Relaxed structures from a DFT study of Si(OEt)4 adsorbed on Si(100)-(2×1), with one F on each dimer atom

They can include metastable forms and reference structures, such as a clean host or a free molecule. Learned potentials proposed many of the starting structures, and made any amorphous part.

A slab (C8F8H36O4Si57), relaxed in r2SCAN+rVV10 with the first 32 atoms held:
113
Lattice="10.8715 0 0 0 10.8715 0 0 0 34" pbc="T T F"
H 0.805 0.805 5.004
H 6.24 0.804 5
H 1.912 1.912 5.004
H 7.35 1.914 5
H 3.523 3.523 5.004
H 8.957 3.522 5
H 4.63 4.63 5.004
H 10.068 4.632 5
H 0.804 6.24 5
H 6.241 6.241 5.004
H 7.348 7.348 5.004
H 1.914 7.35 5
H 3.522 8.957 5
H 8.959 8.959 5.004
H 4.632 10.068 5
H 10.066 10.066 5.004
Si 0 0 5.927
Si 5.436 0 5.927
Si 2.718 2.718 5.927
Si 8.154 2.718 5.927
Si 0 5.436 5.927
Si 5.436 5.436 5.927
Si 2.718 8.154 5.927
Si 8.154 8.154 5.927
Si 4.077 1.359 7.286
Si 9.513 1.359 7.286
Si 1.359 4.077 7.286
Si 6.795 4.077 7.286
Si 4.077 6.795 7.286
Si 9.513 6.795 7.286
Si 1.359 9.513 7.286
Si 6.795 9.513 7.286
Si 8.139 0.027 8.644
Si 5.466 2.7 8.641
Si 10.85 2.731 8.646
Si 8.177 5.4 8.641
Si 2.701 5.459 8.64
Si 0.019 8.145 8.644
Si 5.412 8.172 8.637
Si 2.724 10.855 8.647
Si 4.088 4.082 9.92
Si 6.788 6.778 9.907
Si 9.525 9.536 9.94
Si 1.338 1.35 9.953
Si 6.816 1.377 10.075
Si 9.506 4.053 10.08
Si 1.356 6.797 10.06
Si 4.07 9.514 10.059
Si 2.726 2.723 11.23
Si 8.151 8.142 11.2
Si 10.844 0.022 11.334
Si 5.442 5.433 11.264
Si 5.442 0.01 11.422
Si 0.001 5.423 11.437
Si 8.17 2.705 11.526
Si 2.706 8.16 11.454
Si 6.859 9.456 12.646
Si 4.035 1.423 12.687
Si 1.419 4.011 12.696
Si 4.118 6.743 12.712
Si 9.453 6.851 12.668
Si 6.747 4.148 12.764
Si 1.31 9.564 12.758
Si 9.554 1.302 12.888
Si 2.264 0.503 13.923
Si 4.915 3.225 13.919
Si 3.206 4.937 13.913
Si 7.636 6.016 13.903
Si 5.917 7.699 13.877
Si 10.37 8.61 13.919
Si 0.572 2.224 13.976
Si 8.624 10.277 13.964
F 2.767 0.151 15.405
F 5.259 2.81 15.434
F 2.816 5.329 15.419
F 5.547 8.103 15.387
F 10.739 8.06 15.38
F 7.991 10.318 15.434
F 0.446 2.748 15.483
H 7.89 3.331 15.463
F 8.019 5.804 15.45
O 8.851 1.78 16.323
C 8.427 3.138 16.398
H 9.305 3.79 16.421
H 1.321 9.573 16.674
O 10.548 10.771 16.732
H 6.376 0.333 17.162
C 0.714 10.058 17.436
Si 9.649 1.02 17.523
H 7.179 4.457 17.535
H 6.652 2.766 17.569
C 7.522 3.422 17.578
H 8.103 9.472 17.712
H 10.407 8.309 17.879
H 5.665 9.833 18.019
H 1.35 10.784 17.951
C 6.357 10.673 18.113
O 10.599 2.058 18.326
C 0.174 9.023 18.399
H 8.055 3.28 18.52
C 7.736 10.166 18.473
O 8.664 0.37 18.641
H 1.009 8.474 18.841
H 5.983 0.477 18.885
H 10.473 9.482 19.206
H 7.711 9.63 19.426
C 10.598 2.371 19.716
H 10.766 3.449 19.796
H 1.788 1.815 19.991
H 9.62 2.144 20.149
H 0.629 0.536 20.394
C 0.815 1.61 20.44
H 0.849 1.906 21.49

A slab (C8F8H36O4Si57), relaxed in r2SCAN+rVV10 with the first 32 atoms held:
113
Lattice="10.8715 0 0 0 10.8715 0 0 0 34" pbc="T T F"
H 0.805 0.805 5.004
H 6.24 0.804 5
H 1.912 1.912 5.004
H 7.35 1.914 5
H 3.523 3.523 5.004
H 8.957 3.522 5
H 4.63 4.63 5.004
H 10.068 4.632 5
H 0.804 6.24 5
H 6.241 6.241 5.004
H 7.348 7.348 5.004
H 1.914 7.35 5
H 3.522 8.957 5
H 8.959 8.959 5.004
H 4.632 10.068 5
H 10.066 10.066 5.004
Si 0 0 5.927
Si 5.436 0 5.927
Si 2.718 2.718 5.927
Si 8.154 2.718 5.927
Si 0 5.436 5.927
Si 5.436 5.436 5.927
Si 2.718 8.154 5.927
Si 8.154 8.154 5.927
Si 4.077 1.359 7.286
Si 9.513 1.359 7.286
Si 1.359 4.077 7.286
Si 6.795 4.077 7.286
Si 4.077 6.795 7.286
Si 9.513 6.795 7.286
Si 1.359 9.513 7.286
Si 6.795 9.513 7.286
Si 8.133 0.022 8.642
Si 5.455 2.7 8.643
Si 10.85 2.737 8.643
Si 8.172 5.417 8.643
Si 2.7 5.456 8.642
Si 0.023 8.133 8.642
Si 5.415 8.174 8.645
Si 2.738 10.85 8.642
Si 1.358 1.355 9.927
Si 4.079 4.081 9.932
Si 6.791 6.793 9.933
Si 9.514 9.514 9.924
Si 6.794 1.36 10.069
Si 9.509 4.077 10.07
Si 1.365 6.796 10.069
Si 4.076 9.513 10.073
Si 2.717 2.717 11.248
Si 8.155 8.158 11.247
Si 5.434 5.437 11.269
Si 0.001 10.867 11.256
Si 5.433 0.005 11.462
Si 8.147 2.72 11.465
Si 0.005 5.433 11.454
Si 2.722 8.151 11.47
Si 9.568 1.302 12.72
Si 4.02 1.429 12.725
Si 1.42 4.016 12.717
Si 6.73 4.13 12.743
Si 4.136 6.738 12.747
Si 9.462 6.854 12.708
Si 6.852 9.459 12.719
Si 1.304 9.568 12.732
Si 2.218 0.509 13.924
Si 0.496 2.22 13.927
Si 3.201 4.939 13.949
Si 7.669 5.938 13.92
Si 5.956 7.653 13.933
Si 10.361 8.655 13.925
Si 8.655 10.371 13.925
Si 4.926 3.221 13.966
F 2.642 0.094 15.415
F 0.061 2.622 15.416
F 5.36 2.748 15.43
F 2.681 5.386 15.392
F 8.113 5.554 15.412
F 5.606 8.072 15.44
F 10.722 8.257 15.437
F 8.27 10.757 15.431
H 2.529 2.673 16.385
H 3.459 7.573 16.621
H 2.079 8.688 16.595
H 6.343 6.203 17.101
H 7.029 3.786 17.247
C 2.729 8.096 17.24
H 1.364 6.427 17.383
C 2.651 2.663 17.48
O 4.707 5.056 17.52
H 1.885 0.666 17.718
H 3.695 2.394 17.678
H 0.67 1.947 17.904
C 5.997 5.553 17.907
H 3.27 8.777 17.9
O 2.363 3.97 17.96
C 1.91 7.109 18.042
C 1.704 1.667 18.109
C 6.96 4.412 18.138
H 7.956 4.796 18.365
Si 3.483 4.963 18.593
H 1.177 7.632 18.662
H 5.908 6.169 18.809
O 2.741 6.364 18.933
H 6.621 3.797 18.973
H 1.848 1.648 19.19
O 4.14 4.445 19.987
H 1.594 3.877 20.802
C 3.561 4.628 21.28
H 2.717 2.649 21.409
H 3.242 5.668 21.389
C 2.398 3.687 21.515
H 4.359 4.439 22.002
H 2.002 3.824 22.524

A slab (C8F8H36O4Si57), relaxed in r2SCAN+rVV10 with the first 32 atoms held:
113
Lattice="10.8715 0 0 0 10.8715 0 0 0 34" pbc="T T F"
H 0.805 0.805 5.004
H 6.24 0.804 5
H 1.912 1.912 5.004
H 7.35 1.914 5
H 3.523 3.523 5.004
H 8.957 3.522 5
H 4.63 4.63 5.004
H 10.068 4.632 5
H 0.804 6.24 5
H 6.241 6.241 5.004
H 7.348 7.348 5.004
H 1.914 7.35 5
H 3.522 8.957 5
H 8.959 8.959 5.004
H 4.632 10.068 5
H 10.066 10.066 5.004
Si 0 0 5.927
Si 5.436 0 5.927
Si 2.718 2.718 5.927
Si 8.154 2.718 5.927
Si 0 5.436 5.927
Si 5.436 5.436 5.927
Si 2.718 8.154 5.927
Si 8.154 8.154 5.927
Si 4.077 1.359 7.286
Si 9.513 1.359 7.286
Si 1.359 4.077 7.286
Si 6.795 4.077 7.286
Si 4.077 6.795 7.286
Si 9.513 6.795 7.286
Si 1.359 9.513 7.286
Si 6.795 9.513 7.286
Si 8.132 0.023 8.641
Si 5.455 2.701 8.643
Si 10.852 2.737 8.643
Si 8.173 5.416 8.643
Si 2.701 5.455 8.643
Si 0.023 8.133 8.641
Si 5.415 8.174 8.644
Si 2.739 10.849 8.643
Si 1.36 1.356 9.929
Si 4.079 4.078 9.935
Si 6.791 6.793 9.931
Si 9.514 9.514 9.919
Si 6.792 1.362 10.069
Si 9.513 4.077 10.069
Si 1.365 6.795 10.069
Si 4.076 9.511 10.073
Si 8.156 8.158 11.242
Si 2.72 2.713 11.255
Si 5.434 5.439 11.269
Si 10.87 10.868 11.252
Si 5.431 0.005 11.461
Si 8.149 2.722 11.46
Si 0.009 5.433 11.455
Si 2.722 8.148 11.471
Si 9.566 1.302 12.716
Si 4.019 1.421 12.736
Si 1.425 4.018 12.723
Si 6.737 4.135 12.738
Si 9.463 6.856 12.705
Si 6.854 9.46 12.711
Si 1.3 9.568 12.726
Si 4.133 6.733 12.751
Si 2.203 0.507 13.928
Si 0.489 2.223 13.924
Si 7.668 5.948 13.918
Si 5.953 7.659 13.925
Si 10.361 8.657 13.923
Si 8.653 10.371 13.922
Si 4.947 3.209 13.961
Si 3.216 4.924 13.959
F 2.579 0.08 15.428
F 0.046 2.625 15.41
F 5.423 2.732 15.412
F 2.714 5.354 15.413
F 8.115 5.581 15.414
F 5.597 8.094 15.426
F 10.728 8.258 15.433
F 8.265 10.758 15.427
H 2.985 2.77 16.332
H 3.501 7.483 16.647
H 2.092 8.564 16.643
H 6.697 4.486 17.019
H 1.675 2.048 17.276
C 2.756 7.971 17.275
C 2.638 2.556 17.358
H 1.43 6.265 17.377
H 3.749 0.728 17.532
O 4.756 4.806 17.525
H 6.383 6.942 17.487
C 6.143 4.837 17.89
O 2.388 3.787 18.02
H 3.277 8.647 17.955
C 3.645 1.674 18.066
H 4.626 2.149 18.111
C 1.963 6.942 18.051
C 6.584 6.228 18.286
H 7.656 6.236 18.496
Si 3.54 4.779 18.61
H 6.318 4.133 18.708
H 1.221 7.43 18.688
O 2.819 6.197 18.914
H 3.315 1.465 19.084
H 6.055 6.558 19.183
O 4.2 4.302 20.016
H 1.699 3.574 20.824
C 3.602 4.474 21.301
H 3.211 5.493 21.385
H 2.899 2.444 21.471
C 2.506 3.459 21.549
H 4.406 4.358 22.031
H 2.091 3.591 22.55

A slab (C8F8H36O4Si57), relaxed in r2SCAN+rVV10 with the first 32 atoms held:
113
Lattice="10.8715 0 0 0 10.8715 0 0 0 34" pbc="T T F"
H 0.805 0.805 5.004
H 6.24 0.804 5
H 1.912 1.912 5.004
H 7.35 1.914 5
H 3.523 3.523 5.004
H 8.957 3.522 5
H 4.63 4.63 5.004
H 10.068 4.632 5
H 0.804 6.24 5
H 6.241 6.241 5.004
H 7.348 7.348 5.004
H 1.914 7.35 5
H 3.522 8.957 5
H 8.959 8.959 5.004
H 4.632 10.068 5
H 10.066 10.066 5.004
Si 0 0 5.927
Si 5.436 0 5.927
Si 2.718 2.718 5.927
Si 8.154 2.718 5.927
Si 0 5.436 5.927
Si 5.436 5.436 5.927
Si 2.718 8.154 5.927
Si 8.154 8.154 5.927
Si 4.077 1.359 7.286
Si 9.513 1.359 7.286
Si 1.359 4.077 7.286
Si 6.795 4.077 7.286
Si 4.077 6.795 7.286
Si 9.513 6.795 7.286
Si 1.359 9.513 7.286
Si 6.795 9.513 7.286
Si 8.131 0.02 8.642
Si 5.453 2.698 8.643
Si 10.854 2.737 8.644
Si 8.175 5.417 8.642
Si 2.699 5.454 8.643
Si 0.02 8.132 8.641
Si 5.416 8.176 8.643
Si 2.738 10.854 8.643
Si 1.363 1.361 9.935
Si 4.074 4.074 9.934
Si 6.795 6.796 9.928
Si 9.509 9.508 9.924
Si 6.788 1.356 10.068
Si 9.514 4.077 10.067
Si 1.36 6.794 10.068
Si 4.077 9.516 10.071
Si 10.87 10.864 11.245
Si 2.72 2.718 11.273
Si 5.436 5.437 11.252
Si 8.152 8.155 11.257
Si 5.43 0.004 11.471
Si 8.149 2.716 11.45
Si 0.004 5.434 11.46
Si 2.718 8.155 11.458
Si 9.562 1.296 12.705
Si 1.411 4.022 12.742
Si 6.736 4.13 12.718
Si 4.133 6.739 12.721
Si 9.46 6.848 12.722
Si 6.848 9.456 12.731
Si 1.3 9.57 12.721
Si 4.02 1.417 12.754
Si 2.197 0.506 13.934
Si 0.476 2.213 13.925
Si 4.939 3.23 13.945
Si 3.224 4.939 13.933
Si 7.657 5.929 13.921
Si 5.947 7.638 13.923
Si 10.368 8.656 13.924
Si 8.66 10.367 13.922
F 2.564 0.077 15.428
F 0.002 2.597 15.406
F 5.367 2.888 15.447
F 2.85 5.367 15.433
F 8.044 5.542 15.427
F 5.575 8.003 15.438
F 10.744 8.271 15.435
F 8.293 10.755 15.434
H 2.386 2.815 16.356
H 2.152 7.719 16.634
H 3.485 8.893 16.594
H 6.589 0.987 16.938
C 2.81 8.339 17.247
H 6.229 9.414 17.383
O 4.661 0.722 17.503
C 2.451 2.872 17.455
H 1.376 9.943 17.463
H 1.525 4.811 17.554
H 3.463 3.224 17.689
C 6.053 0.644 17.824
H 0.409 3.452 17.783
H 3.411 7.683 17.879
O 2.235 1.567 17.977
C 1.411 3.822 18
C 1.992 9.293 18.091
C 6.467 10.108 18.19
H 7.543 10.069 18.374
Si 3.454 0.673 18.59
H 6.273 1.335 18.643
H 1.323 8.74 18.756
O 2.836 10.085 18.926
H 1.518 3.913 19.082
H 5.951 9.774 19.093
O 4.073 1.247 19.979
H 1.484 1.644 20.76
C 3.496 1.051 21.27
H 2.508 2.964 21.347
H 3.253 10.863 21.399
C 2.265 1.908 21.475
H 4.271 1.312 21.994
H 1.871 1.765 22.483

A slab (C8F8H36O4Si57), relaxed in r2SCAN+rVV10 with the first 32 atoms held:
113
Lattice="10.8715 0 0 0 10.8715 0 0 0 34" pbc="T T F"
H 0.805 0.805 5.004
H 6.24 0.804 5
H 1.912 1.912 5.004
H 7.35 1.914 5
H 3.523 3.523 5.004
H 8.957 3.522 5
H 4.63 4.63 5.004
H 10.068 4.632 5
H 0.804 6.24 5
H 6.241 6.241 5.004
H 7.348 7.348 5.004
H 1.914 7.35 5
H 3.522 8.957 5
H 8.959 8.959 5.004
H 4.632 10.068 5
H 10.066 10.066 5.004
Si 0 0 5.927
Si 5.436 0 5.927
Si 2.718 2.718 5.927
Si 8.154 2.718 5.927
Si 0 5.436 5.927
Si 5.436 5.436 5.927
Si 2.718 8.154 5.927
Si 8.154 8.154 5.927
Si 4.077 1.359 7.286
Si 9.513 1.359 7.286
Si 1.359 4.077 7.286
Si 6.795 4.077 7.286
Si 4.077 6.795 7.286
Si 9.513 6.795 7.286
Si 1.359 9.513 7.286
Si 6.795 9.513 7.286
Si 8.136 0.02 8.646
Si 5.462 2.7 8.639
Si 10.85 2.738 8.646
Si 8.174 5.409 8.641
Si 2.697 5.457 8.642
Si 0.018 8.141 8.642
Si 5.418 8.172 8.643
Si 2.731 10.854 8.642
Si 1.351 1.355 9.937
Si 4.086 4.08 9.921
Si 6.795 6.784 9.926
Si 9.516 9.517 9.94
Si 6.804 1.37 10.07
Si 9.508 4.071 10.076
Si 1.354 6.799 10.064
Si 4.073 9.515 10.061
Si 2.733 2.714 11.239
Si 8.166 8.13 11.247
Si 10.853 0.018 11.287
Si 5.437 5.431 11.263
Si 5.433 0.01 11.44
Si 8.156 2.718 11.49
Si 10.863 5.444 11.454
Si 2.713 8.159 11.454
Si 4.03 1.419 12.726
Si 1.424 4.026 12.681
Si 6.74 4.14 12.747
Si 4.127 6.748 12.719
Si 9.445 6.832 12.75
Si 6.844 9.449 12.67
Si 1.307 9.574 12.73
Si 9.557 1.315 12.796
Si 2.223 0.51 13.928
Si 0.536 2.243 13.921
Si 4.924 3.236 13.931
Si 3.209 4.94 13.91
Si 5.941 7.668 13.899
Si 10.371 8.652 13.916
Si 8.632 10.325 13.907
Si 7.627 5.931 13.982
F 2.62 0.132 15.441
F 0.29 2.754 15.42
F 2.802 5.318 15.419
F 5.549 8.094 15.405
F 10.75 8.303 15.445
F 8.122 10.517 15.422
F 8.351 2.429 15.515
F 5.253 2.867 15.459
O 7.885 5.494 15.532
H 8.224 7.445 16.201
H 6.201 0.856 16.532
C 8.249 6.413 16.58
H 9.277 6.181 16.865
Si 8.708 2.224 17.058
O 9.812 1.042 17.166
H 6.281 6.504 17.443
H 9.29 9.946 17.478
H 0.906 10.185 17.482
C 6.377 0.905 17.61
O 9.314 3.631 17.562
H 0.883 4.69 17.662
C 7.299 6.247 17.739
O 7.361 1.909 17.891
H 1.064 2.945 17.866
H 6.76 10.801 17.93
H 4.731 2.222 18.005
C 9.779 10.765 18.015
H 4.337 0.5 18.125
H 7.32 5.214 18.087
C 5.101 1.251 18.336
C 0.724 3.86 18.352
C 0.323 10.388 18.381
H 7.595 6.904 18.559
C 10.135 3.752 18.727
H 9.185 0.109 18.911
H 0.809 0.323 18.933
H 0.326 9.49 19.003
H 1.33 4.03 19.245
H 9.799 4.65 19.254
H 5.268 1.289 19.414
H 9.972 2.901 19.4

A slab (C8F8H36O4Si57), relaxed in r2SCAN+rVV10 with the first 32 atoms held:
113
Lattice="10.8715 0 0 0 10.8715 0 0 0 34" pbc="T T F"
H 0.805 0.805 5.004
H 6.24 0.804 5
H 1.912 1.912 5.004
H 7.35 1.914 5
H 3.523 3.523 5.004
H 8.957 3.522 5
H 4.63 4.63 5.004
H 10.068 4.632 5
H 0.804 6.24 5
H 6.241 6.241 5.004
H 7.348 7.348 5.004
H 1.914 7.35 5
H 3.522 8.957 5
H 8.959 8.959 5.004
H 4.632 10.068 5
H 10.066 10.066 5.004
Si 0 0 5.927
Si 5.436 0 5.927
Si 2.718 2.718 5.927
Si 8.154 2.718 5.927
Si 0 5.436 5.927
Si 5.436 5.436 5.927
Si 2.718 8.154 5.927
Si 8.154 8.154 5.927
Si 4.077 1.359 7.286
Si 9.513 1.359 7.286
Si 1.359 4.077 7.286
Si 6.795 4.077 7.286
Si 4.077 6.795 7.286
Si 9.513 6.795 7.286
Si 1.359 9.513 7.286
Si 6.795 9.513 7.286
Si 8.135 0.02 8.645
Si 5.46 2.697 8.643
Si 10.848 2.74 8.642
Si 8.173 5.411 8.643
Si 2.7 5.455 8.641
Si 0.019 8.139 8.644
Si 5.422 8.17 8.643
Si 2.733 10.854 8.643
Si 1.349 1.359 9.93
Si 4.082 4.078 9.926
Si 6.797 6.787 9.934
Si 9.513 9.517 9.938
Si 6.801 1.363 10.073
Si 9.504 4.068 10.074
Si 1.36 6.796 10.062
Si 4.083 9.517 10.059
Si 2.722 2.713 11.243
Si 10.854 0.021 11.275
Si 5.439 5.427 11.264
Si 8.164 8.142 11.257
Si 10.865 5.438 11.445
Si 2.728 8.157 11.443
Si 5.44 0.002 11.455
Si 8.15 2.712 11.489
Si 4.027 1.419 12.723
Si 1.409 4.021 12.692
Si 6.738 4.133 12.75
Si 4.137 6.75 12.72
Si 9.461 6.835 12.734
Si 6.846 9.444 12.711
Si 1.323 9.581 12.699
Si 9.55 1.304 12.79
Si 2.22 0.508 13.921
Si 0.519 2.231 13.927
Si 4.903 3.246 13.921
Si 3.195 4.951 13.899
Si 5.963 7.63 13.919
Si 10.407 8.651 13.889
Si 8.661 10.307 13.924
Si 7.671 5.906 13.972
F 2.606 0.117 15.434
F 0.222 2.674 15.439
F 2.781 5.326 15.407
F 5.568 8.027 15.428
F 10.834 8.346 15.413
F 5.157 2.885 15.467
O 8.012 5.409 15.481
F 8.271 10.468 15.478
F 7.848 2.287 15.593
H 10.682 5.623 15.64
H 5.812 0.15 15.96
H 8.778 7.207 16.214
C 8.758 6.141 16.472
H 10.101 0.687 16.621
H 5.315 5.241 16.602
C 10.147 5.568 16.593
H 10.098 4.524 16.904
C 5.598 0.371 17.013
H 4.734 1.041 17.043
Si 7.683 2.242 17.192
H 10.724 6.133 17.327
H 8.21 6.024 17.406
H 4.435 9.476 17.368
O 6.722 1.017 17.603
C 10.06 0.981 17.675
O 7.143 3.67 17.709
C 5.346 5.271 17.692
H 6.157 9.291 17.725
O 9.146 2.065 17.844
C 5.311 9.976 17.782
H 0.174 1.371 17.941
H 5.153 3.15 18.001
H 5.99 6.099 17.99
H 4.337 5.473 18.056
C 5.85 3.957 18.242
H 8.723 10.265 18.256
H 10.447 9.879 18.414
C 9.698 10.664 18.538
H 5.12 10.211 18.831
H 5.937 4.005 19.333
H 9.664 0.079 19.59

A slab (C8F8H36O4Si57), relaxed in r2SCAN+rVV10 with the first 32 atoms held:
113
Lattice="10.8715 0 0 0 10.8715 0 0 0 34" pbc="T T F"
H 0.805 0.805 5.004
H 6.24 0.804 5
H 1.912 1.912 5.004
H 7.35 1.914 5
H 3.523 3.523 5.004
H 8.957 3.522 5
H 4.63 4.63 5.004
H 10.068 4.632 5
H 0.804 6.24 5
H 6.241 6.241 5.004
H 7.348 7.348 5.004
H 1.914 7.35 5
H 3.522 8.957 5
H 8.959 8.959 5.004
H 4.632 10.068 5
H 10.066 10.066 5.004
Si 0 0 5.927
Si 5.436 0 5.927
Si 2.718 2.718 5.927
Si 8.154 2.718 5.927
Si 0 5.436 5.927
Si 5.436 5.436 5.927
Si 2.718 8.154 5.927
Si 8.154 8.154 5.927
Si 4.077 1.359 7.286
Si 9.513 1.359 7.286
Si 1.359 4.077 7.286
Si 6.795 4.077 7.286
Si 4.077 6.795 7.286
Si 9.513 6.795 7.286
Si 1.359 9.513 7.286
Si 6.795 9.513 7.286
Si 8.134 0.026 8.641
Si 5.456 2.702 8.643
Si 10.847 2.737 8.639
Si 8.169 5.417 8.644
Si 2.705 5.456 8.645
Si 0.024 8.135 8.643
Si 5.416 8.167 8.643
Si 2.739 10.845 8.641
Si 1.353 1.352 9.916
Si 4.087 4.083 9.939
Si 6.787 6.787 9.94
Si 9.516 9.52 9.924
Si 6.797 1.365 10.069
Si 9.51 4.078 10.066
Si 1.368 6.798 10.07
Si 4.072 9.498 10.069
Si 2.706 2.715 11.228
Si 8.152 8.164 11.238
Si 0.003 0 11.263
Si 5.44 5.433 11.296
Si 0.007 5.435 11.445
Si 5.433 10.864 11.44
Si 8.151 2.73 11.469
Si 2.73 8.137 11.485
Si 9.568 1.312 12.727
Si 4.012 1.41 12.68
Si 1.429 4.025 12.703
Si 9.461 6.862 12.692
Si 6.842 9.454 12.711
Si 1.309 9.567 12.739
Si 6.755 4.135 12.776
Si 4.126 6.713 12.784
Si 2.221 0.517 13.918
Si 0.511 2.231 13.912
Si 4.938 3.172 13.92
Si 7.685 5.968 13.941
Si 5.947 7.656 13.943
Si 10.347 8.67 13.912
Si 8.64 10.377 13.909
Si 3.225 4.872 13.989
H 0.817 5.745 15.201
F 2.619 0.155 15.434
F 0.138 2.638 15.427
F 5.301 2.585 15.37
F 8.254 5.671 15.414
F 5.568 8.127 15.43
F 10.682 8.303 15.445
F 8.258 10.748 15.426
O 2.763 5.093 15.544
C 1.641 5.907 15.914
H 1.937 6.96 15.85
F 5.617 5.216 16.031
H 9.238 3.984 16.914
H 3.548 3.069 17.033
O 7.244 3.639 17.24
H 8.846 1.543 17.305
H 0.897 4.497 17.347
C 1.206 5.542 17.31
Si 6.083 4.721 17.494
H 0.362 6.168 17.608
H 5.495 1.595 17.67
C 8.591 3.636 17.723
H 4.231 7.156 17.938
H 5.483 8.403 17.907
H 2.026 5.691 18.014
C 8.969 2.234 18.139
C 3.937 3.039 18.054
H 3.95 0.901 18.18
C 4.643 1.731 18.335
O 4.786 4.169 18.27
O 6.649 5.985 18.32
H 10.014 2.208 18.456
H 8.686 4.339 18.556
C 4.943 7.712 18.553
H 3.089 3.172 18.731
H 8.345 1.893 18.966
C 5.896 6.769 19.253
H 4.38 8.288 19.29
H 4.997 1.701 19.368
H 6.629 7.325 19.84
H 5.353 6.1 19.926

The free adsorbate (C8H20O4Si), relaxed in r2SCAN+rVV10:
33
C8H20O4Si
Si 0.274 0.159 -0.666
C -2.032 2.6 -0.908
C -0.936 2.24 -1.889
O -0.603 0.856 -1.84
H -2.273 3.662 -0.987
H -1.719 2.397 0.119
H -2.937 2.025 -1.108
H -0.039 2.838 -1.694
H -1.258 2.443 -2.913
C 2.146 0.665 2.235
C 1.254 1.594 1.44
O 1.244 1.243 0.058
H 2.181 0.975 3.281
H 1.763 -0.357 2.195
H 3.162 0.675 1.838
H 0.235 1.572 1.838
H 1.621 2.621 1.497
C -2.956 -1.019 0.017
C -1.574 -1.539 0.345
O -0.644 -0.472 0.529
H -3.298 -0.33 0.791
H -2.952 -0.493 -0.938
H -3.665 -1.847 -0.047
H -1.589 -2.106 1.28
H -1.218 -2.213 -0.443
C 1.78 -2.899 -0.087
C 2.225 -1.686 -0.877
O 1.122 -0.985 -1.445
H 1.195 -3.571 -0.717
H 2.649 -3.446 0.285
H 1.168 -2.607 0.768
H 2.809 -1.007 -0.244
H 2.863 -1.988 -1.711
